Relaxed structures from a DFT study of these cases:
- (dimethylamino)trimethylsilane adsorbed on hydroxylated rutile SnO2(110), with 4.7 terminal OH and 4.7 bridging OH per nm²
- the reaction SiMe3(NMe2) → SiC5H15N(H)* (in which the surface's O-H bond parts, with what it took from the surface in brackets; SiMe3(NMe2) = (dimethylamino)trimethylsilane) on hydroxylated rutile SnO2(110), with 4.7 terminal OH and 4.7 bridging OH per nm²
- the reaction O-H* + SiMe3(NMe2) → O-SiMe3* + HNMe2 (SiMe3(NMe2) = (dimethylamino)trimethylsilane) on hydroxylated rutile SnO2(110), with 4.7 terminal OH and 4.7 bridging OH per nm²

They can include metastable forms and reference structures, such as a clean host or a free molecule. Learned potentials proposed many of the starting structures, and made any amorphous part.

A slab (C5H39NO108SiSn48), relaxed in r2SCAN+rVV10 with the first 90 atoms held:
202
Lattice="11.7086 0 0 4.0184 10.9974 0 0 0 35" pbc="T T F"
H 0.828 0.143 6.003
H 3.453 1.976 6.006
H 6.062 3.806 6
H 8.692 5.643 6.003
H 11.317 7.475 6.007
H 13.927 9.304 6.001
O 2.922 1.295 6.444
O 5.537 3.125 6.444
O 8.164 4.962 6.444
O 10.786 6.794 6.445
O 13.402 8.622 6.445
O 4.319 10.459 6.444
H 6.565 1.755 6.693
H 9.187 3.588 6.692
H 11.807 5.422 6.694
H 2.718 7.256 6.695
H 5.341 9.089 6.694
H 7.963 10.921 6.693
O 7.095 1.01 7.107
O 9.716 2.843 7.107
O 12.337 4.676 7.109
O 3.249 6.51 7.108
O 5.871 8.343 7.108
O 8.492 10.176 7.108
O 9.669 0.12 8.24
O 12.29 1.953 8.241
O 3.202 3.786 8.242
O 5.824 5.618 8.24
O 8.445 7.452 8.241
O 11.066 9.284 8.242
Sn 2.659 1.777 8.392
Sn 5.279 3.61 8.392
Sn 7.901 5.443 8.391
Sn 10.522 7.275 8.392
Sn 13.143 9.109 8.392
Sn 4.056 10.942 8.392
Sn 8.5 1.793 8.464
Sn 11.122 3.626 8.466
Sn 2.034 5.459 8.466
Sn 4.655 7.292 8.465
Sn 7.277 9.125 8.466
Sn 9.898 10.958 8.466
O 4.719 1.633 8.638
O 7.339 3.466 8.635
O 9.961 5.299 8.638
O 12.582 7.132 8.638
O 3.494 8.965 8.635
O 6.116 10.798 8.637
O 7.262 0.776 9.745
O 9.883 2.609 9.745
O 12.504 4.442 9.746
O 3.417 6.274 9.746
O 6.038 8.107 9.745
O 8.659 9.94 9.746
O 11.658 0.071 10.449
O 2.571 1.904 10.45
O 5.192 3.738 10.449
O 7.813 5.57 10.449
O 10.434 7.403 10.45
O 13.056 9.236 10.45
Sn 1.314 0.911 11.747
O 5.114 1.058 11.712
Sn 3.936 2.744 11.747
O 7.735 2.891 11.712
Sn 6.556 4.577 11.747
O 10.356 4.724 11.713
Sn 9.178 6.41 11.747
O 12.977 6.557 11.713
Sn 11.799 8.243 11.747
O 3.89 8.39 11.713
Sn 14.42 10.076 11.748
O 6.511 10.223 11.714
Sn 7.173 0.904 11.802
Sn 9.794 2.737 11.802
Sn 12.415 4.57 11.802
Sn 3.328 6.403 11.802
Sn 5.949 8.236 11.802
Sn 8.57 10.069 11.802
O 9.226 0.759 11.857
O 11.847 2.592 11.857
O 2.76 4.425 11.858
O 5.381 6.258 11.858
O 8.002 8.091 11.858
O 10.623 9.924 11.857
O 2.657 1.782 13.054
O 5.278 3.615 13.054
O 7.899 5.448 13.054
O 10.52 7.28 13.054
O 13.141 9.114 13.054
O 4.054 10.947 13.054
O 7.128 0.966 13.85
O 9.747 2.797 13.845
O 12.364 4.644 13.844
O 3.275 6.477 13.847
O 5.901 8.312 13.846
O 8.529 10.131 13.85
O 3.174 3.833 15.037
O 5.795 5.664 15.037
Sn 11.702 0.02 15.095
O 9.645 0.163 15.055
Sn 2.616 1.856 15.11
O 12.27 2 15.059
Sn 5.23 3.682 15.102
Sn 11.085 3.678 15.14
Sn 7.843 5.512 15.111
Sn 4.622 7.343 15.146
Sn 10.468 7.346 15.096
O 8.413 7.492 15.062
Sn 13.094 9.18 15.096
O 11.039 9.325 15.054
Sn 5.848 0.011 15.16
O 4.67 1.694 15.18
Sn 8.464 1.84 15.158
O 7.291 3.527 15.18
O 9.902 5.361 15.189
Sn 13.71 5.511 15.151
O 12.529 7.194 15.186
O 3.445 9.029 15.188
Sn 7.245 9.181 15.156
O 6.071 10.867 15.185
O 9.826 2.7 16.442
O 12.443 4.523 16.441
O 5.98 8.187 16.445
O 7.2 0.859 16.464
O 3.365 6.354 16.454
O 8.604 10.028 16.462
O 11.64 0.133 17.145
O 5.147 3.797 17.141
O 13.013 9.289 17.148
O 2.57 1.983 17.177
O 7.736 5.609 17.18
O 10.377 7.453 17.151
O 6.464 10.288 18.25
O 7.686 2.936 18.327
O 10.296 4.781 18.278
O 12.921 6.622 18.269
O 3.837 8.452 18.295
Sn 1.3 0.972 18.421
O 5.095 1.113 18.373
Sn 9.124 6.448 18.428
Sn 11.758 8.284 18.416
Sn 14.398 10.126 18.41
Sn 7.14 0.968 18.533
Sn 3.941 2.814 18.495
Sn 9.753 2.798 18.492
Sn 6.486 4.596 18.489
Sn 12.357 4.646 18.489
Sn 3.28 6.466 18.509
Sn 5.9 8.319 18.492
Sn 8.527 10.136 18.524
O 9.241 0.796 18.562
O 11.833 2.638 18.645
O 10.593 9.94 18.645
O 2.703 4.471 18.665
O 5.354 6.331 18.688
O 7.969 8.122 18.651
O 2.688 1.723 19.826
O 5.248 3.661 19.785
O 7.937 5.396 19.831
O 10.537 7.239 19.789
O 13.155 9.1 19.79
O 4.086 10.924 19.784
H 3.209 0.943 20.19
H 8.477 4.64 20.197
H 11.064 6.487 20.189
H 13.685 8.35 20.191
H 4.619 10.185 20.193
O 7.252 1.072 20.542
O 9.516 3.214 20.467
O 12.081 5.11 20.455
O 2.94 6.921 20.466
O 5.676 8.826 20.457
O 8.152 10.517 20.478
H 7.417 0.171 20.848
H 8.962 2.494 20.808
H 13.991 6.286 20.789
H 7.506 9.856 20.777
H 11.527 4.427 20.86
H 5.185 8.136 20.919
H 5.433 3.332 21.287
H 5.425 6.042 21.403
H 2.701 4.131 21.461
H 5.444 1.099 22.004
H 3.86 1.821 22.316
H 7.414 2.375 22.271
N 5.482 3.173 22.359
H 7.356 4.149 22.398
C 2.764 4.291 22.54
C 5.306 6.095 22.488
C 4.906 1.825 22.611
C 6.915 3.217 22.747
H 4.655 6.944 22.709
H 2.163 5.173 22.773
H 6.282 6.281 22.94
H 2.291 3.438 23.032
Si 4.506 4.545 23.104
H 4.993 1.583 23.671
H 7.004 3.148 23.832
C 4.65 4.369 24.955
H 4.307 3.395 25.309
H 5.665 4.533 25.32
H 4.012 5.123 25.423

A slab (C5H39NO108SiSn48), relaxed in r2SCAN+rVV10 with the first 90 atoms held:
202
Lattice="11.7086 0 0 4.0184 10.9974 0 0 0 35" pbc="T T F"
H 0.828 0.143 6.003
H 3.453 1.976 6.006
H 6.062 3.806 6
H 8.692 5.643 6.003
H 11.317 7.475 6.007
H 13.927 9.304 6.001
O 2.922 1.295 6.444
O 5.537 3.125 6.444
O 8.164 4.962 6.444
O 10.786 6.794 6.445
O 13.402 8.622 6.445
O 4.319 10.459 6.444
H 6.565 1.755 6.693
H 9.187 3.588 6.692
H 11.807 5.422 6.694
H 2.718 7.256 6.695
H 5.341 9.089 6.694
H 7.963 10.921 6.693
O 7.095 1.01 7.107
O 9.716 2.843 7.107
O 12.337 4.676 7.109
O 3.249 6.51 7.108
O 5.871 8.343 7.108
O 8.492 10.176 7.108
O 9.669 0.12 8.24
O 12.29 1.953 8.241
O 3.202 3.786 8.242
O 5.824 5.618 8.24
O 8.445 7.452 8.241
O 11.066 9.284 8.242
Sn 2.659 1.777 8.392
Sn 5.279 3.61 8.392
Sn 7.901 5.443 8.391
Sn 10.522 7.275 8.392
Sn 13.143 9.109 8.392
Sn 4.056 10.942 8.392
Sn 8.5 1.793 8.464
Sn 11.122 3.626 8.466
Sn 2.034 5.459 8.466
Sn 4.655 7.292 8.465
Sn 7.277 9.125 8.466
Sn 9.898 10.958 8.466
O 4.719 1.633 8.638
O 7.339 3.466 8.635
O 9.961 5.299 8.638
O 12.582 7.132 8.638
O 3.494 8.965 8.635
O 6.116 10.798 8.637
O 7.262 0.776 9.745
O 9.883 2.609 9.745
O 12.504 4.442 9.746
O 3.417 6.274 9.746
O 6.038 8.107 9.745
O 8.659 9.94 9.746
O 11.658 0.071 10.449
O 2.571 1.904 10.45
O 5.192 3.738 10.449
O 7.813 5.57 10.449
O 10.434 7.403 10.45
O 13.056 9.236 10.45
Sn 1.314 0.911 11.747
O 5.114 1.058 11.712
Sn 3.936 2.744 11.747
O 7.735 2.891 11.712
Sn 6.556 4.577 11.747
O 10.356 4.724 11.713
Sn 9.178 6.41 11.747
O 12.977 6.557 11.713
Sn 11.799 8.243 11.747
O 3.89 8.39 11.713
Sn 14.42 10.076 11.748
O 6.511 10.223 11.714
Sn 7.173 0.904 11.802
Sn 9.794 2.737 11.802
Sn 12.415 4.57 11.802
Sn 3.328 6.403 11.802
Sn 5.949 8.236 11.802
Sn 8.57 10.069 11.802
O 9.226 0.759 11.857
O 11.847 2.592 11.857
O 2.76 4.425 11.858
O 5.381 6.258 11.858
O 8.002 8.091 11.858
O 10.623 9.924 11.857
O 2.657 1.782 13.054
O 5.278 3.615 13.054
O 7.899 5.448 13.054
O 10.52 7.28 13.054
O 13.141 9.114 13.054
O 4.054 10.947 13.054
O 9.746 2.797 13.847
O 12.362 4.643 13.843
O 3.276 6.477 13.845
O 5.9 8.312 13.845
O 8.53 10.134 13.85
O 7.129 0.967 13.852
O 3.174 3.833 15.037
O 5.796 5.666 15.036
Sn 11.7 0.019 15.096
O 9.645 0.163 15.055
Sn 2.615 1.855 15.106
O 12.269 2 15.057
Sn 5.232 3.683 15.099
Sn 11.084 3.678 15.143
Sn 7.844 5.512 15.111
Sn 13.708 5.51 15.147
Sn 4.623 7.345 15.146
Sn 10.468 7.347 15.098
O 8.413 7.491 15.06
Sn 13.093 9.181 15.097
O 11.039 9.325 15.056
Sn 5.85 0.014 15.165
O 4.669 1.694 15.179
Sn 8.463 1.841 15.163
O 7.292 3.528 15.179
O 9.903 5.362 15.191
O 12.528 7.195 15.187
O 3.445 9.029 15.187
Sn 7.245 9.18 15.15
O 6.069 10.866 15.187
O 9.827 2.699 16.447
O 12.443 4.526 16.441
O 3.363 6.356 16.447
O 5.98 8.189 16.447
O 7.203 0.861 16.473
O 8.602 10.02 16.455
O 11.635 0.132 17.148
O 5.155 3.797 17.133
O 13.014 9.295 17.15
O 2.562 1.978 17.17
O 7.739 5.611 17.183
O 10.376 7.455 17.154
O 5.083 1.107 18.332
O 7.695 2.941 18.338
O 10.303 4.785 18.284
O 12.921 6.624 18.276
O 3.834 8.453 18.296
O 6.465 10.284 18.27
Sn 1.299 0.97 18.421
Sn 9.126 6.447 18.432
Sn 11.758 8.289 18.419
Sn 14.392 10.131 18.419
Sn 3.941 2.807 18.472
Sn 9.756 2.8 18.499
Sn 6.489 4.596 18.49
Sn 12.362 4.643 18.491
Sn 3.279 6.467 18.496
Sn 5.898 8.314 18.498
Sn 8.528 10.133 18.51
O 9.235 0.803 18.597
Sn 7.133 0.974 18.553
O 11.837 2.636 18.637
O 2.708 4.471 18.65
O 10.59 9.939 18.641
O 5.35 6.327 18.683
O 7.969 8.122 18.661
O 2.69 1.729 19.818
O 5.242 3.649 19.762
O 7.934 5.402 19.836
O 10.541 7.237 19.794
O 13.16 9.095 19.788
O 4.09 10.925 19.788
H 3.216 0.962 20.192
H 8.47 4.652 20.217
H 11.07 6.492 20.197
H 13.693 8.354 20.19
H 4.624 10.185 20.196
O 7.14 1.108 20.546
O 9.58 3.255 20.47
O 12.122 5.088 20.468
O 2.954 6.906 20.467
O 5.654 8.792 20.47
O 8.213 10.535 20.475
H 13.956 6.32 20.781
H 7.606 9.864 20.825
H 6.737 0.305 20.897
H 9.127 2.522 20.907
H 11.53 4.423 20.853
H 5.072 8.14 20.882
H 5.051 3.717 21.244
H 2.89 4.397 21.395
H 4.664 5.993 21.577
H 7.53 2.559 22.144
H 6.283 5.489 22.117
H 4.848 0.935 22.245
H 2.981 2.882 22.288
C 3.29 3.925 22.291
N 4.775 4.01 22.263
C 5.217 5.431 22.329
C 7.396 3.003 23.134
H 7.819 4.008 23.148
H 2.904 4.432 23.175
C 4.886 1.237 23.295
H 5.005 5.842 23.317
Si 5.591 2.935 23.511
H 3.883 1.139 23.716
H 5.527 0.516 23.81
H 7.953 2.394 23.85
C 5.159 3.652 25.177
H 4.082 3.752 25.324
H 5.622 4.625 25.35
H 5.528 2.977 25.954

A slab (C5H39NO108SiSn48), relaxed in r2SCAN+rVV10 with the first 90 atoms held:
202
Lattice="11.7086 0 0 4.0184 10.9974 0 0 0 35" pbc="T T F"
H 0.828 0.143 6.003
H 3.453 1.976 6.006
H 6.062 3.806 6
H 8.692 5.643 6.003
H 11.317 7.475 6.007
H 13.927 9.304 6.001
O 2.922 1.295 6.444
O 5.537 3.125 6.444
O 8.164 4.962 6.444
O 10.786 6.794 6.445
O 13.402 8.622 6.445
O 4.319 10.459 6.444
H 6.565 1.755 6.693
H 9.187 3.588 6.692
H 11.807 5.422 6.694
H 2.718 7.256 6.695
H 5.341 9.089 6.694
H 7.963 10.921 6.693
O 7.095 1.01 7.107
O 9.716 2.843 7.107
O 12.337 4.676 7.109
O 3.249 6.51 7.108
O 5.871 8.343 7.108
O 8.492 10.176 7.108
O 9.669 0.12 8.24
O 12.29 1.953 8.241
O 3.202 3.786 8.242
O 5.824 5.618 8.24
O 8.445 7.452 8.241
O 11.066 9.284 8.242
Sn 2.659 1.777 8.392
Sn 5.279 3.61 8.392
Sn 7.901 5.443 8.391
Sn 10.522 7.275 8.392
Sn 13.143 9.109 8.392
Sn 4.056 10.942 8.392
Sn 8.5 1.793 8.464
Sn 11.122 3.626 8.466
Sn 2.034 5.459 8.466
Sn 4.655 7.292 8.465
Sn 7.277 9.125 8.466
Sn 9.898 10.958 8.466
O 4.719 1.633 8.638
O 7.339 3.466 8.635
O 9.961 5.299 8.638
O 12.582 7.132 8.638
O 3.494 8.965 8.635
O 6.116 10.798 8.637
O 7.262 0.776 9.745
O 9.883 2.609 9.745
O 12.504 4.442 9.746
O 3.417 6.274 9.746
O 6.038 8.107 9.745
O 8.659 9.94 9.746
O 11.658 0.071 10.449
O 2.571 1.904 10.45
O 5.192 3.738 10.449
O 7.813 5.57 10.449
O 10.434 7.403 10.45
O 13.056 9.236 10.45
Sn 1.314 0.911 11.747
O 5.114 1.058 11.712
Sn 3.936 2.744 11.747
O 7.735 2.891 11.712
Sn 6.556 4.577 11.747
O 10.356 4.724 11.713
Sn 9.178 6.41 11.747
O 12.977 6.557 11.713
Sn 11.799 8.243 11.747
O 3.89 8.39 11.713
Sn 14.42 10.076 11.748
O 6.511 10.223 11.714
Sn 7.173 0.904 11.802
Sn 9.794 2.737 11.802
Sn 12.415 4.57 11.802
Sn 3.328 6.403 11.802
Sn 5.949 8.236 11.802
Sn 8.57 10.069 11.802
O 9.226 0.759 11.857
O 11.847 2.592 11.857
O 2.76 4.425 11.858
O 5.381 6.258 11.858
O 8.002 8.091 11.858
O 10.623 9.924 11.857
O 2.657 1.782 13.054
O 5.278 3.615 13.054
O 7.899 5.448 13.054
O 10.52 7.28 13.054
O 13.141 9.114 13.054
O 4.054 10.947 13.054
O 3.282 6.478 13.844
O 7.128 0.974 13.864
O 9.744 2.802 13.867
O 12.35 4.627 13.854
O 5.917 8.316 13.861
O 8.52 10.134 13.866
Sn 11.698 0.014 15.105
O 9.645 0.161 15.104
Sn 2.61 1.849 15.1
O 12.263 1.996 15.107
Sn 5.231 3.683 15.094
O 3.173 3.832 15.081
Sn 7.854 5.511 15.097
Sn 13.699 5.506 15.103
O 5.798 5.667 15.083
Sn 10.472 7.348 15.098
Sn 4.637 7.354 15.12
O 8.414 7.494 15.107
Sn 13.097 9.18 15.1
O 11.045 9.325 15.105
Sn 5.848 0.012 15.154
O 4.667 1.7 15.244
Sn 8.467 1.844 15.171
O 7.286 3.529 15.237
Sn 11.08 3.672 15.168
O 9.911 5.361 15.235
O 12.534 7.192 15.228
O 3.446 9.024 15.229
Sn 7.243 9.178 15.182
O 6.066 10.863 15.241
O 3.355 6.365 16.421
O 7.207 0.849 16.49
O 9.832 2.693 16.505
O 12.459 4.549 16.48
O 5.936 8.2 16.519
O 8.614 10.016 16.485
O 11.626 0.094 17.21
O 2.512 1.994 17.202
O 5.127 3.837 17.188
O 7.762 5.634 17.191
O 10.414 7.438 17.195
O 13.05 9.265 17.21
O 7.692 2.945 18.34
O 5.06 1.106 18.352
Sn 3.918 2.778 18.443
O 10.328 4.794 18.393
Sn 3.306 6.424 18.394
O 6.481 10.303 18.36
Sn 1.28 0.961 18.465
Sn 7.132 0.968 18.531
Sn 6.535 4.611 18.451
Sn 12.377 4.622 18.508
Sn 9.137 6.454 18.457
O 12.973 6.626 18.481
Sn 11.755 8.301 18.452
Sn 8.531 10.122 18.519
Sn 14.381 10.134 18.494
Sn 9.752 2.804 18.554
Sn 5.906 8.307 18.575
O 3.802 8.396 18.586
O 9.201 0.799 18.744
O 11.832 2.636 18.747
O 7.978 8.117 18.7
O 10.601 9.963 18.728
O 2.754 4.47 18.788
O 5.333 6.279 18.802
O 5.33 3.544 19.846
O 2.686 1.773 19.883
O 7.925 5.401 19.863
O 10.52 7.279 19.869
O 13.096 9.135 19.898
O 4.091 10.914 19.877
H 5.878 2.776 20.206
H 8.464 4.648 20.246
H 3.182 1.057 20.329
H 11.024 6.535 20.273
H 13.567 8.396 20.319
H 4.632 10.172 20.262
O 6.837 1.437 20.518
O 9.484 3.257 20.536
O 12.171 5.08 20.552
O 5.737 8.769 20.565
O 8.286 10.406 20.55
H 6.562 9.244 20.773
H 6.216 0.778 20.861
H 8.918 2.568 20.914
H 13.332 5.891 20.913
H 11.697 4.372 21.01
H 5.142 5.937 21.045
H 8.86 9.793 21.023
O 2.427 6.546 21.072
H 3.38 4.182 21.336
H 6.125 4.953 22.139
C 5.41 5.774 22.085
H 4.421 8.561 22.184
C 3.658 4.092 22.383
H 4.442 3.34 22.475
H 5.838 6.688 22.491
Si 2.86 6.729 22.62
H 14.58 9.128 22.817
N 4.189 5.403 22.875
C 3.642 8.358 22.928
H 2.793 3.811 22.982
H 12.778 5.296 23.59
H 12.374 7.001 23.572
C 13.183 6.292 23.771
H 4.062 8.457 23.932
C 4.566 5.27 24.304
H 5.369 4.537 24.388
H 4.914 6.232 24.678
H 13.445 6.386 24.826
H 3.706 4.936 24.881

A slab (C5H39NO108SiSn48), relaxed in r2SCAN+rVV10 with the first 90 atoms held:
202
Lattice="11.7086 0 0 4.0184 10.9974 0 0 0 35" pbc="T T F"
H 0.828 0.143 6.003
H 3.453 1.976 6.006
H 6.062 3.806 6
H 8.692 5.643 6.003
H 11.317 7.475 6.007
H 13.927 9.304 6.001
O 2.922 1.295 6.444
O 5.537 3.125 6.444
O 8.164 4.962 6.444
O 10.786 6.794 6.445
O 13.402 8.622 6.445
O 4.319 10.459 6.444
H 6.565 1.755 6.693
H 9.187 3.588 6.692
H 11.807 5.422 6.694
H 2.718 7.256 6.695
H 5.341 9.089 6.694
H 7.963 10.921 6.693
O 7.095 1.01 7.107
O 9.716 2.843 7.107
O 12.337 4.676 7.109
O 3.249 6.51 7.108
O 5.871 8.343 7.108
O 8.492 10.176 7.108
O 9.669 0.12 8.24
O 12.29 1.953 8.241
O 3.202 3.786 8.242
O 5.824 5.618 8.24
O 8.445 7.452 8.241
O 11.066 9.284 8.242
Sn 2.659 1.777 8.392
Sn 5.279 3.61 8.392
Sn 7.901 5.443 8.391
Sn 10.522 7.275 8.392
Sn 13.143 9.109 8.392
Sn 4.056 10.942 8.392
Sn 8.5 1.793 8.464
Sn 11.122 3.626 8.466
Sn 2.034 5.459 8.466
Sn 4.655 7.292 8.465
Sn 7.277 9.125 8.466
Sn 9.898 10.958 8.466
O 4.719 1.633 8.638
O 7.339 3.466 8.635
O 9.961 5.299 8.638
O 12.582 7.132 8.638
O 3.494 8.965 8.635
O 6.116 10.798 8.637
O 7.262 0.776 9.745
O 9.883 2.609 9.745
O 12.504 4.442 9.746
O 3.417 6.274 9.746
O 6.038 8.107 9.745
O 8.659 9.94 9.746
O 11.658 0.071 10.449
O 2.571 1.904 10.45
O 5.192 3.738 10.449
O 7.813 5.57 10.449
O 10.434 7.403 10.45
O 13.056 9.236 10.45
Sn 1.314 0.911 11.747
O 5.114 1.058 11.712
Sn 3.936 2.744 11.747
O 7.735 2.891 11.712
Sn 6.556 4.577 11.747
O 10.356 4.724 11.713
Sn 9.178 6.41 11.747
O 12.977 6.557 11.713
Sn 11.799 8.243 11.747
O 3.89 8.39 11.713
Sn 14.42 10.076 11.748
O 6.511 10.223 11.714
Sn 7.173 0.904 11.802
Sn 9.794 2.737 11.802
Sn 12.415 4.57 11.802
Sn 3.328 6.403 11.802
Sn 5.949 8.236 11.802
Sn 8.57 10.069 11.802
O 9.226 0.759 11.857
O 11.847 2.592 11.857
O 2.76 4.425 11.858
O 5.381 6.258 11.858
O 8.002 8.091 11.858
O 10.623 9.924 11.857
O 2.657 1.782 13.054
O 5.278 3.615 13.054
O 7.899 5.448 13.054
O 10.52 7.28 13.054
O 13.141 9.114 13.054
O 4.054 10.947 13.054
O 7.123 0.977 13.848
O 9.745 2.809 13.849
O 12.365 4.641 13.849
O 3.277 6.474 13.848
O 5.899 8.307 13.847
O 8.52 10.141 13.847
O 9.642 0.165 15.045
O 12.263 1.998 15.045
O 3.175 3.83 15.044
O 5.796 5.663 15.044
O 8.418 7.496 15.044
O 11.039 9.329 15.044
Sn 11.694 0.02 15.101
Sn 2.607 1.852 15.1
Sn 5.228 3.685 15.099
Sn 7.85 5.518 15.1
Sn 10.471 7.351 15.1
Sn 13.092 9.184 15.1
Sn 5.846 0.013 15.154
O 4.666 1.698 15.191
Sn 8.466 1.846 15.155
O 7.287 3.532 15.19
Sn 11.088 3.679 15.157
O 9.909 5.364 15.191
Sn 13.708 5.511 15.154
O 12.53 7.197 15.19
Sn 4.62 7.344 15.154
O 3.443 9.031 15.189
Sn 7.242 9.177 15.152
O 6.063 10.863 15.191
O 5.987 8.181 16.449
O 8.608 10.015 16.449
O 7.209 0.852 16.454
O 9.832 2.683 16.453
O 12.454 4.517 16.456
O 3.365 6.348 16.452
O 11.606 0.148 17.157
O 2.519 1.981 17.158
O 5.14 3.811 17.155
O 7.763 5.643 17.156
O 10.385 7.476 17.157
O 13.005 9.309 17.156
O 5.061 1.119 18.271
O 7.686 2.953 18.268
O 10.305 4.784 18.264
O 12.929 6.619 18.275
O 3.841 8.455 18.255
O 6.46 10.284 18.263
Sn 1.282 0.959 18.437
Sn 3.902 2.793 18.435
Sn 6.525 4.625 18.434
Sn 9.146 6.458 18.435
Sn 11.766 8.292 18.439
Sn 14.386 10.126 18.435
Sn 7.122 0.975 18.512
Sn 9.745 2.809 18.51
Sn 12.366 4.642 18.516
Sn 3.279 6.479 18.507
Sn 5.899 8.307 18.505
Sn 8.522 10.137 18.503
O 9.2 0.801 18.665
O 11.823 2.632 18.662
O 2.737 4.471 18.675
O 5.355 6.298 18.658
O 7.974 8.128 18.653
O 10.598 9.965 18.656
O 2.685 1.751 19.798
O 5.306 3.577 19.789
O 7.927 5.412 19.796
O 10.55 7.24 19.795
O 13.172 9.078 19.795
O 4.086 10.906 19.797
H 3.215 1.021 20.231
H 5.825 2.826 20.209
H 8.454 4.67 20.216
H 11.08 6.492 20.207
H 13.705 8.331 20.207
H 4.618 10.158 20.204
O 3.044 7.005 20.45
O 6.859 1.464 20.456
O 9.493 3.292 20.462
O 12.084 5.109 20.463
O 5.633 8.781 20.457
O 8.259 10.579 20.454
H 6.278 0.828 20.9
H 8.972 2.61 20.908
H 11.526 4.434 20.877
H 5.069 8.111 20.87
H 7.715 9.89 20.863
H 2.604 6.303 20.951
H 3.538 4.317 21.55
H 6.867 3.502 22.034
H 3.029 0.414 22.589
C 3.598 4.568 22.611
H 3.912 5.611 22.698
H 2.456 2.074 22.756
H 9.383 10.902 22.839
N 4.528 1.823 23.014
C 6.597 3.909 23.009
H 2.598 4.486 23.043
H 6.721 4.994 22.966
C 3.161 1.343 23.153
H 6.504 1.173 23.316
C 5.482 0.812 23.443
Si 4.839 3.476 23.481
H 7.315 3.529 23.739
H 2.888 1.129 24.2
H 5.35 0.521 24.499
C 4.648 3.719 25.333
H 4.853 4.754 25.617
H 3.635 3.482 25.665
H 5.34 3.084 25.893
